Crystal record: Rb4RuS4 (P-43m)

Rb4RuS4 was derived from Rb4MoS4 (P-43m; itself a randomly generated crystal) by replacing Mo by Ru.

Method
We optimised the atoms and lattice with plane-wave PBEsol in Quantum ESPRESSO, keeping the symmetry. For comparison we relaxed it with the machine-learned potential PET-OMat-S.

Computing times, on virtual CPUs of a shared server
Method | k-points | One run
PBEsol (Quantum ESPRESSO) | 5×5×5 | 2.9 min on 2 CPUs
PET-OMat-S | n/a | under 1 s on 1 CPU
One run is the wall time to compute the 9-atom cell from scratch, at fixed geometry with those k-points, plus any analysis of its bands, orbitals and charges, which differs between methods.

The formation energy's elemental references include the S8 molecule.

Structure
data_Rb4RuS4
_symmetry_space_group_name_H-M 'P-43m'
_symmetry_Int_Tables_number 215
_cell_length_a 6.558
_cell_length_b 6.558
_cell_length_c 6.558
_cell_angle_alpha 90
_cell_angle_beta 90
_cell_angle_gamma 90
loop_
_atom_site_label
_atom_site_fract_x
_atom_site_fract_y
_atom_site_fract_z
S1 0.3032 0.3032 0.6968
Rb1 0.2099 0.2099 0.2099
Ru1 0.5 0.5 0.5

Properties
Method | Band gap (eV) | Formation energy (eV/atom) | Volume per atom (Å³) | Bulk modulus (GPa)
PBEsol | 0.21 | −0.716 | 31.34 | n/a
PET-OMat-S | n/a | −0.727 | 34.29 | 10

Stability
At 0 K, PET-OMat-S finds no imaginary vibration in a supercell of 72 atoms.